Relaxed structures from a DFT study of Ru(EtCp)2 adsorbed on Al-terminated RuAl(100) precovered with 4.3 C2H5 per nm²

They can include metastable forms and reference structures, such as a clean host or a free molecule. Learned potentials proposed many of the starting structures, and made any amorphous part.

A slab (Al72C28H53Ru55), relaxed in rev-vdW-DF2 with the first 72 atoms held:
208
Lattice="12.6974 0 0 0 12.6974 0 0 0 32.5" pbc="T T F"
Al 0 0 6
Al 4.233 0 6
Al 8.465 0 6
Al 2.116 2.116 6
Al 6.349 2.116 6
Al 10.581 2.116 6
Al 0 4.233 6
Al 4.233 4.233 6
Al 8.465 4.233 6
Al 2.116 6.349 6
Al 6.349 6.349 6
Al 10.581 6.349 6
Al 0 8.465 6
Al 4.233 8.465 6
Al 8.465 8.465 6
Al 2.116 10.581 6
Al 6.349 10.581 6
Al 10.581 10.581 6
Ru 2.116 0 7.496
Ru 6.349 0 7.496
Ru 10.581 0 7.496
Ru 0 2.116 7.496
Ru 4.233 2.116 7.496
Ru 8.465 2.116 7.496
Ru 2.116 4.233 7.496
Ru 6.349 4.233 7.496
Ru 10.581 4.233 7.496
Ru 0 6.349 7.496
Ru 4.233 6.349 7.496
Ru 8.465 6.349 7.496
Ru 2.116 8.465 7.496
Ru 6.349 8.465 7.496
Ru 10.581 8.465 7.496
Ru 0 10.581 7.496
Ru 4.233 10.581 7.496
Ru 8.465 10.581 7.496
Al 0 0 8.993
Al 4.233 0 8.993
Al 8.465 0 8.993
Al 2.116 2.116 8.993
Al 6.349 2.116 8.993
Al 10.581 2.116 8.993
Al 0 4.233 8.993
Al 4.233 4.233 8.993
Al 8.465 4.233 8.993
Al 2.116 6.349 8.993
Al 6.349 6.349 8.993
Al 10.581 6.349 8.993
Al 0 8.465 8.993
Al 4.233 8.465 8.993
Al 8.465 8.465 8.993
Al 2.116 10.581 8.993
Al 6.349 10.581 8.993
Al 10.581 10.581 8.993
Ru 2.116 0 10.489
Ru 6.349 0 10.489
Ru 10.581 0 10.489
Ru 0 2.116 10.489
Ru 4.233 2.116 10.489
Ru 8.465 2.116 10.489
Ru 2.116 4.233 10.489
Ru 6.349 4.233 10.489
Ru 10.581 4.233 10.489
Ru 0 6.349 10.489
Ru 4.233 6.349 10.489
Ru 8.465 6.349 10.489
Ru 2.116 8.465 10.489
Ru 6.349 8.465 10.489
Ru 10.581 8.465 10.489
Ru 0 10.581 10.489
Ru 4.233 10.581 10.489
Ru 8.465 10.581 10.489
Al 6.351 2.111 11.945
Al 0.003 0.015 11.968
Al 8.468 0.001 11.987
Al 2.108 2.116 11.962
Al 10.585 2.119 11.965
Al 4.222 4.229 11.985
Al 8.48 4.236 11.994
Al 12.696 4.226 11.992
Al 2.116 6.345 11.953
Al 10.578 6.341 11.958
Al 6.354 6.36 11.95
Al 0 8.454 11.954
Al 4.239 8.473 11.993
Al 8.454 8.468 11.991
Al 2.131 10.587 11.957
Al 6.341 10.575 11.965
Al 10.574 10.586 11.95
Al 4.235 12.684 11.993
Ru 10.558 0.001 13.529
Ru 0 2.14 13.536
Ru 4.229 2.115 13.493
Ru 8.469 2.12 13.51
Ru 2.123 4.231 13.532
Ru 6.351 4.236 13.465
Ru 10.576 4.231 13.543
Ru 0.001 6.324 13.502
Ru 4.231 6.338 13.49
Ru 8.467 6.355 13.516
Ru 2.137 8.468 13.508
Ru 6.344 8.468 13.523
Ru 10.556 8.469 13.504
Ru 0.007 10.579 13.476
Ru 8.465 10.587 13.519
Ru 2.148 12.696 13.535
Ru 6.356 12.69 13.492
Ru 4.224 10.579 13.561
Al 6.349 2.122 14.707
Al 6.344 6.342 14.728
Al 12.694 8.453 14.732
Al 2.129 2.12 14.773
Al 10.572 2.12 14.779
Al 2.122 6.346 14.751
Al 10.577 6.351 14.757
Al 2.105 10.577 14.79
Al 6.348 10.581 14.766
Al 10.591 10.581 14.753
Al 0.003 12.692 14.759
Al 8.443 0.004 15.05
Al 4.258 4.226 15.029
Al 8.439 4.241 15.047
Al 4.235 8.429 15.042
Al 8.441 8.472 15.046
Al 4.277 0.023 15.05
Al 0.005 4.248 15.061
H 2.895 6.204 16.874
C 4.597 0.211 17.049
C 4.522 4.058 17.036
C 8.122 4.395 17.044
C 4.057 8.052 17.031
C 8.689 8.606 17.046
C 8.405 0.153 17.071
H 5.34 1.03 17.135
H 9.504 2.044 17.142
H 5.421 3.419 17.132
C 0.025 4.455 17.069
H 7.247 5.069 17.127
H 12.541 0.352 17.196
H 1.899 7.66 17.198
H 9.037 9.643 17.232
H 5.944 11.179 17.25
H 7.406 0.535 17.346
H 2.881 2.631 17.334
H 0.954 4.991 17.333
H 11.911 5.16 17.326
H 9.561 7.968 17.276
H 7.755 3.429 17.442
C 2.869 7.179 17.417
H 4.982 7.548 17.357
H 4.834 5.027 17.47
H 9.699 5.84 17.517
H 8.462 11.847 17.535
C 0.074 12.016 17.475
H 3.714 0.617 17.573
H 10.474 0.63 17.609
H 4.025 8.995 17.603
H 2.325 12.032 17.592
C 9.468 1.069 17.671
H 0.711 2.477 17.72
H 11.65 2.665 17.73
C 1.391 11.497 17.733
H 11.957 7.853 17.814
C 11.818 10.992 17.824
H 10.734 11.075 17.756
C 5.118 11.683 17.797
C 12.596 3.195 17.927
C 3.394 3.456 17.87
C 9.241 4.925 17.938
H 7.177 7.255 17.864
H 6.694 8.959 17.868
H 4.332 10.924 17.924
C 7.551 8.283 18.011
H 2.618 4.197 18.106
H 10.05 4.189 18.051
C 12.537 9.842 18.307
C 1.241 10.167 18.252
H 2.852 6.88 18.482
H 2.057 9.52 18.56
H 9.294 1.32 18.735
C 11.935 8.524 18.699
H 3.744 3.026 18.826
H 5.523 11.916 18.798
H 10.868 8.676 18.924
H 12.623 3.404 19.013
H 8.891 5.189 18.952
H 7.852 8.363 19.072
Ru 0.246 11.597 19.589
H 0.986 7.638 19.674
H 9.656 10.797 19.815
C 12.617 7.816 19.869
H 12.145 6.84 20.051
H 1.04 1.579 20.442
H 11.11 0.951 20.568
H 9.124 12.238 20.704
C 0.625 0.652 20.831
H 12.537 8.42 20.785
C 9.386 11.175 20.812
C 11.93 0.315 20.897
H 8.483 10.642 21.146
C 1.371 12.244 21.354
H 2.454 12.184 21.434
C 11.803 11.695 21.464
C 0.437 11.231 21.742
C 10.533 10.97 21.802
H 10.756 9.894 21.895
H 0.689 10.268 22.18
H 10.208 11.299 22.807

A slab (Al72C28H53Ru55), relaxed in rev-vdW-DF2 with the first 72 atoms held:
208
Lattice="12.6974 0 0 0 12.6974 0 0 0 32.5" pbc="T T F"
Al 0 0 6
Al 4.233 0 6
Al 8.465 0 6
Al 2.116 2.116 6
Al 6.349 2.116 6
Al 10.581 2.116 6
Al 0 4.233 6
Al 4.233 4.233 6
Al 8.465 4.233 6
Al 2.116 6.349 6
Al 6.349 6.349 6
Al 10.581 6.349 6
Al 0 8.465 6
Al 4.233 8.465 6
Al 8.465 8.465 6
Al 2.116 10.581 6
Al 6.349 10.581 6
Al 10.581 10.581 6
Ru 2.116 0 7.496
Ru 6.349 0 7.496
Ru 10.581 0 7.496
Ru 0 2.116 7.496
Ru 4.233 2.116 7.496
Ru 8.465 2.116 7.496
Ru 2.116 4.233 7.496
Ru 6.349 4.233 7.496
Ru 10.581 4.233 7.496
Ru 0 6.349 7.496
Ru 4.233 6.349 7.496
Ru 8.465 6.349 7.496
Ru 2.116 8.465 7.496
Ru 6.349 8.465 7.496
Ru 10.581 8.465 7.496
Ru 0 10.581 7.496
Ru 4.233 10.581 7.496
Ru 8.465 10.581 7.496
Al 0 0 8.993
Al 4.233 0 8.993
Al 8.465 0 8.993
Al 2.116 2.116 8.993
Al 6.349 2.116 8.993
Al 10.581 2.116 8.993
Al 0 4.233 8.993
Al 4.233 4.233 8.993
Al 8.465 4.233 8.993
Al 2.116 6.349 8.993
Al 6.349 6.349 8.993
Al 10.581 6.349 8.993
Al 0 8.465 8.993
Al 4.233 8.465 8.993
Al 8.465 8.465 8.993
Al 2.116 10.581 8.993
Al 6.349 10.581 8.993
Al 10.581 10.581 8.993
Ru 2.116 0 10.489
Ru 6.349 0 10.489
Ru 10.581 0 10.489
Ru 0 2.116 10.489
Ru 4.233 2.116 10.489
Ru 8.465 2.116 10.489
Ru 2.116 4.233 10.489
Ru 6.349 4.233 10.489
Ru 10.581 4.233 10.489
Ru 0 6.349 10.489
Ru 4.233 6.349 10.489
Ru 8.465 6.349 10.489
Ru 2.116 8.465 10.489
Ru 6.349 8.465 10.489
Ru 10.581 8.465 10.489
Ru 0 10.581 10.489
Ru 4.233 10.581 10.489
Ru 8.465 10.581 10.489
Al 0.001 4.238 11.947
Al 4.234 0 11.953
Al 8.465 0.001 11.954
Al 2.127 2.116 11.98
Al 6.345 2.124 11.981
Al 10.576 2.112 11.962
Al 4.237 4.234 11.957
Al 8.461 4.235 11.957
Al 6.351 6.34 11.991
Al 2.115 6.359 12
Al 10.578 6.359 11.989
Al 0.004 8.466 11.967
Al 4.226 8.462 11.958
Al 8.469 8.462 11.96
Al 2.105 10.577 11.992
Al 6.35 10.582 11.965
Al 10.588 10.569 11.985
Al -0.001 12.691 11.953
Ru 2.119 0.01 13.505
Ru 6.35 0.029 13.513
Ru 0.026 2.114 13.488
Ru 4.236 2.113 13.511
Ru 8.436 2.114 13.52
Ru 2.115 4.231 13.493
Ru 6.353 4.232 13.518
Ru 10.58 4.257 13.492
Ru 8.465 6.346 13.531
Ru 4.232 6.353 13.515
Ru 12.694 6.35 13.514
Ru 6.348 8.437 13.506
Ru 2.119 8.469 13.544
Ru 10.581 8.458 13.53
Ru 4.202 10.58 13.503
Ru 8.493 10.584 13.513
Ru 12.695 10.583 13.521
Ru 10.576 12.668 13.515
Al 0.003 0.004 14.745
Al 10.585 2.12 14.719
Al 0.002 4.231 14.736
Al 4.229 4.235 14.737
Al 6.345 10.58 14.721
Al 8.463 -0.001 14.773
Al 8.468 4.231 14.764
Al 0.003 8.463 14.767
Al 4.233 8.465 14.774
Al 8.462 8.463 14.763
Al 4.232 12.695 14.754
Al 2.139 2.129 15.031
Al 2.115 6.326 15.043
Al 6.325 2.139 15.06
Al 6.346 6.327 15.052
Al 10.583 6.349 15.061
Al 2.088 10.609 15.053
Al 10.604 10.556 15.06
C 2.095 2.212 17.044
C 2.107 10.931 17.05
C 6.389 2.094 17.08
C 2.005 6.152 17.053
C 10.523 6.178 17.078
C 6.219 6.391 17.071
C 10.56 10.486 17.079
H 8.888 4.702 17.188
H 4.534 7.799 17.154
H 1.51 11.851 17.217
H 8.156 0.802 17.291
H 0.174 3.245 17.311
H 1.303 5.32 17.259
H 8.92 9.032 17.278
H 4.032 11.978 17.251
H 2.601 1.313 17.442
H 0.056 1.483 17.42
H 6.857 3.034 17.428
H 2.722 3.068 17.365
H 10.509 4.003 17.384
H 5.685 5.48 17.403
H 2.98 5.801 17.444
H 0.641 7.841 17.383
H 11.385 9.825 17.41
H 5.35 2.123 17.463
H 7.232 6.314 17.508
H 11.55 6.274 17.477
H 9.973 7.048 17.481
H 6.118 8.542 17.473
H 4.136 10.232 17.516
H 8.421 10.716 17.514
H 10.812 11.488 17.478
H 6.605 12.645 17.473
C 9.898 4.891 17.621
C 5.524 7.627 17.637
H 1.554 10.132 17.571
C 7.122 0.898 17.692
C 0.709 2.342 17.676
C 9.246 10.009 17.702
C 3.487 11.108 17.685
C 1.561 7.397 17.818
H 2.329 8.184 17.783
H 9.745 4.903 18.715
H 5.309 7.564 18.719
H 7.23 0.961 18.789
H 0.739 2.41 18.776
H 9.308 9.855 18.794
H 3.451 11.295 18.772
H 1.332 7.205 18.881
H 1.55 0.285 19.304
H 12.619 11.28 19.622
H 3.672 1.915 19.716
H 1.18 4.547 19.682
H 3.239 5.907 19.987
C 2.125 0.36 20.222
C 3.248 1.224 20.443
H 3.549 4.236 20.529
H 11.957 2.883 20.608
C 1.471 4.856 20.7
C 2.971 5.148 20.737
C 12.352 11.322 20.689
H 0.916 5.792 20.903
H 11.637 10.51 20.881
H 11.847 12.282 20.873
H 1.388 10.217 21.349
C 1.898 12.282 21.41
C 12.578 2.938 21.5
C 0.892 11.181 21.577
C 1.007 3.815 21.676
H 3.284 5.529 21.721
C 3.719 0.996 21.777
Ru 1.664 1.724 21.862
H 4.562 1.493 22.253
C 2.887 12.687 22.371
H 0.593 11.126 22.636
C 12.395 2.174 22.7
H 11.618 1.435 22.88
C 1.516 3.582 23.001
H 2.99 12.286 23.377
H 2.365 4.087 23.454
C 0.712 2.574 23.63
H 0.848 2.188 24.637

A slab (Al72C28H53Ru55), relaxed in rev-vdW-DF2 with the first 72 atoms held:
208
Lattice="12.6974 0 0 0 12.6974 0 0 0 32.5" pbc="T T F"
Al 0 0 6
Al 4.233 0 6
Al 8.465 0 6
Al 2.116 2.116 6
Al 6.349 2.116 6
Al 10.581 2.116 6
Al 0 4.233 6
Al 4.233 4.233 6
Al 8.465 4.233 6
Al 2.116 6.349 6
Al 6.349 6.349 6
Al 10.581 6.349 6
Al 0 8.465 6
Al 4.233 8.465 6
Al 8.465 8.465 6
Al 2.116 10.581 6
Al 6.349 10.581 6
Al 10.581 10.581 6
Ru 2.116 0 7.496
Ru 6.349 0 7.496
Ru 10.581 0 7.496
Ru 0 2.116 7.496
Ru 4.233 2.116 7.496
Ru 8.465 2.116 7.496
Ru 2.116 4.233 7.496
Ru 6.349 4.233 7.496
Ru 10.581 4.233 7.496
Ru 0 6.349 7.496
Ru 4.233 6.349 7.496
Ru 8.465 6.349 7.496
Ru 2.116 8.465 7.496
Ru 6.349 8.465 7.496
Ru 10.581 8.465 7.496
Ru 0 10.581 7.496
Ru 4.233 10.581 7.496
Ru 8.465 10.581 7.496
Al 0 0 8.993
Al 4.233 0 8.993
Al 8.465 0 8.993
Al 2.116 2.116 8.993
Al 6.349 2.116 8.993
Al 10.581 2.116 8.993
Al 0 4.233 8.993
Al 4.233 4.233 8.993
Al 8.465 4.233 8.993
Al 2.116 6.349 8.993
Al 6.349 6.349 8.993
Al 10.581 6.349 8.993
Al 0 8.465 8.993
Al 4.233 8.465 8.993
Al 8.465 8.465 8.993
Al 2.116 10.581 8.993
Al 6.349 10.581 8.993
Al 10.581 10.581 8.993
Ru 2.116 0 10.489
Ru 6.349 0 10.489
Ru 10.581 0 10.489
Ru 0 2.116 10.489
Ru 4.233 2.116 10.489
Ru 8.465 2.116 10.489
Ru 2.116 4.233 10.489
Ru 6.349 4.233 10.489
Ru 10.581 4.233 10.489
Ru 0 6.349 10.489
Ru 4.233 6.349 10.489
Ru 8.465 6.349 10.489
Ru 2.116 8.465 10.489
Ru 6.349 8.465 10.489
Ru 10.581 8.465 10.489
Ru 0 10.581 10.489
Ru 4.233 10.581 10.489
Ru 8.465 10.581 10.489
Al 0.003 4.238 11.947
Al 4.233 0.001 11.954
Al 8.464 0.002 11.951
Al 2.127 2.115 11.981
Al 6.343 2.124 11.982
Al 10.578 2.112 11.961
Al 4.237 4.234 11.958
Al 8.461 4.235 11.956
Al 6.351 6.341 11.99
Al 2.117 6.356 12.001
Al 10.579 6.359 11.989
Al 0.004 8.466 11.967
Al 4.226 8.463 11.959
Al 8.47 8.461 11.959
Al 2.106 10.577 11.994
Al 6.347 10.582 11.964
Al 10.59 10.569 11.984
Al 0 12.692 11.954
Ru 2.118 0.01 13.507
Ru 6.35 0.029 13.511
Ru 0.028 2.115 13.495
Ru 4.233 2.114 13.515
Ru 8.437 2.115 13.517
Ru 2.117 4.225 13.497
Ru 6.353 4.233 13.518
Ru 10.581 4.255 13.489
Ru 8.465 6.348 13.529
Ru -0.001 6.351 13.513
Ru 4.234 6.354 13.516
Ru 6.349 8.438 13.505
Ru 2.119 8.468 13.544
Ru 10.581 8.459 13.529
Ru 4.202 10.58 13.507
Ru 8.492 10.584 13.504
Ru 12.694 10.583 13.522
Ru 10.576 12.669 13.512
Al 0 0.002 14.749
Al 10.585 2.12 14.72
Al 0.002 4.232 14.736
Al 4.231 4.236 14.74
Al 6.348 10.58 14.72
Al 8.469 4.231 14.761
Al 0.002 8.464 14.767
Al 4.234 8.465 14.775
Al 8.463 8.466 14.763
Al 4.232 12.696 14.754
Al 8.463 12.696 14.769
Al 2.12 6.32 15.039
Al 2.135 2.122 15.052
Al 6.327 2.139 15.056
Al 6.35 6.33 15.052
Al 10.582 6.347 15.05
Al 2.09 10.608 15.054
Al 10.598 10.559 15.055
C 2.029 6.146 17.05
C 2.057 10.934 17.048
C 2.108 2.132 17.073
C 6.417 2.094 17.074
C 10.539 6.172 17.064
C 6.247 6.413 17.071
C 10.488 10.515 17.069
H 8.17 0.777 17.246
H 8.903 4.702 17.214
H 4.565 7.825 17.153
H 1.433 11.839 17.194
H 1.309 5.333 17.272
H 8.868 9.039 17.257
H 3.989 11.965 17.269
H 0.174 1.136 17.405
H 2.747 1.302 17.427
H 6.903 3.029 17.414
H 2.613 3.056 17.415
H 10.527 3.998 17.366
H 5.719 5.504 17.421
H 3.002 5.778 17.432
H 11.574 6.265 17.441
H 0.695 7.853 17.391
H 11.298 9.86 17.445
H 8.325 10.724 17.375
H 5.387 2.137 17.477
H 0.094 2.901 17.494
H 7.266 6.342 17.494
H 9.998 7.045 17.474
H 6.153 8.568 17.459
H 10.722 11.524 17.461
H 6.612 12.644 17.472
C 9.924 4.887 17.62
C 5.558 7.655 17.633
C 9.152 10.045 17.646
H 1.502 10.126 17.55
C 7.147 0.891 17.673
C 0.734 2.032 17.74
H 2.397 8.191 17.722
H 4.04 10.25 17.696
C 3.401 11.148 17.744
C 1.626 7.409 17.805
H 9.806 4.893 18.719
H 5.349 7.6 18.716
H 9.16 9.944 18.744
H 7.29 0.957 18.766
H 0.787 1.976 18.842
H 3.302 11.43 18.808
H 1.439 7.243 18.88
H 11.812 7.88 19.156
H 12.461 11.096 19.454
H 1.076 4.432 19.671
H 12.393 5.552 19.832
C 11.222 8.341 19.943
H 0.857 9.801 19.933
H 9.456 6.953 20.136
C 0.036 10.439 20.302
C 0.384 4.897 20.388
C 9.976 7.853 20.458
C 11.556 9.564 20.621
H 12.484 4.093 20.843
H 1.809 6.43 20.953
H 1.405 11.891 21.167
C 1.153 5.691 21.444
C 9.528 8.773 21.462
C 0.529 11.298 21.465
C 10.498 9.825 21.561
H 12.45 12.002 21.802
H 1.828 5.005 21.99
H 8.612 8.692 22.042
Ru 11.447 7.919 22.068
H 10.44 10.677 22.234
H 0.808 10.67 22.324
C 0.293 6.407 22.444
H 11.199 5.063 22.703
H 1.542 8.209 22.943
C 11.738 5.962 22.994
C 0.638 7.628 23.121
C 11.32 6.898 23.996
C 12.309 7.931 24.075
H 10.414 6.832 24.593
H 12.289 8.787 24.745
